Relaxed crystal structures

La2CH (R-3m), relaxed in r2SCAN:
{"group": "R-3m", "cell": {"a": 3.802, "c": 19.15}, "sites": [["La", "6c", 0, 0, 0.2576], ["C", "3a", 0, 0, 0], ["H", "3b", 0, 0, 0.5]]}

La3YC6 (R3c), relaxed in r2SCAN:
{"group": "R3c", "cell": {"a": 12.319, "c": 7.502}, "sites": [["Y", "6a", 0, 0, 0.104], ["La", "18b", 0.872, 0.2314, 0.6179], ["C", "18b", 0.8777, 0.0459, 0.3435], ["C", "18b", 0.7926, 0.0022, 0.473]]}

CaLa3C6 (R3c), relaxed in r2SCAN:
{"group": "R3c", "cell": {"a": 12.5, "c": 7.635}, "sites": [["Ca", "6a", 0, 0, 0.104], ["La", "18b", 0.8637, 0.2409, 0.6485], ["C", "18b", 0.8851, 0.0769, 0.4055], ["C", "18b", 0.7707, 0.0287, 0.4609]]}

La4GeC4 (I-42d), relaxed in r2SCAN:
{"group": "I-42d", "cell": {"a": 9.184, "c": 8.645}, "sites": [["La", "16e", 0.0564, 0.3178, 0.9294], ["Ge", "4a", 0, 0, 0], ["C", "8d", 0.3063, 0.25, 0.125], ["C", "8d", 0.4499, 0.25, 0.125]]}

La4GeC4 (Cc), relaxed in PBEsol:
{"group": "Cc", "cell": {"a": 8.522, "b": 12.716, "c": 7.677, "beta": 123.89}, "sites": [["La", "4a", 0.1327, 0.0072, 0.1242], ["La", "4a", 0.7523, 0.7452, 0.3719], ["La", "4a", 0.936, 0.6894, 0.0191], ["La", "4a", 0.6731, 0.0621, 0.4897], ["Ge", "4a", 0.8733, 0.875, 0.7512], ["C", "4a", 0.0128, 0.8491, 0.2979], ["C", "4a", 0.1011, 0.7824, 0.4582], ["C", "4a", 0.4823, 0.9011, 0.192], ["C", "4a", 0.4019, 0.9803, 0.0572]]}

La9Sn3C2 (P-3m1), relaxed in PBEsol:
{"group": "P-3m1", "cell": {"a": 7.158, "c": 8.762}, "sites": [["La", "6i", 0.1674, 0.8326, 0.1682], ["La", "3f", 0.5, 0, 0.5], ["Sn", "1b", 0, 0, 0.5], ["Sn", "2d", "1/3", "2/3", 0.8333], ["C", "2d", "1/3", "2/3", 0.3166]]}

La12Sn4C3 (Im-3m), relaxed in r2SCAN:
{"group": "Im-3m", "cell": {"a": 10.394}, "sites": [["La", "12e", 0.2589, 0, 0], ["La", "12d", 0.25, 0, 0.5], ["Sn", "8c", 0.25, 0.25, 0.25], ["C", "6b", 0, 0.5, 0.5]]}

La5Ge3C (P63/mcm), relaxed in PBEsol:
{"group": "P6_3/mcm", "cell": {"a": 8.89, "c": 6.864}, "sites": [["La", "4d", "1/3", "2/3", 0], ["La", "6g", 0.2208, 0, 0.25], ["Ge", "6g", 0.5839, 0, 0.25], ["C", "2b", 0, 0, 0]]}

La5Pb3C (P63/mcm), relaxed in PBEsol:
{"group": "P6_3/mcm", "cell": {"a": 9.536, "c": 6.783}, "sites": [["La", "4d", "1/3", "2/3", 0], ["La", "6g", 0.2112, 0, 0.25], ["Pb", "6g", 0.5892, 0, 0.25], ["C", "2b", 0, 0, 0]]}

La2ReC2 (Pnma), relaxed in PBEsol:
{"group": "Pnma", "cell": {"a": 6.658, "b": 5.424, "c": 10.303}, "sites": [["La", "4c", 0.8021, 0.25, 0.0473], ["La", "4c", 0.4784, 0.25, 0.784], ["Re", "4c", 0.2668, 0.25, 0.1446], ["C", "4c", 0.0276, 0.25, 0.2562], ["C", "4c", 0.1913, 0.25, 0.9662]]}
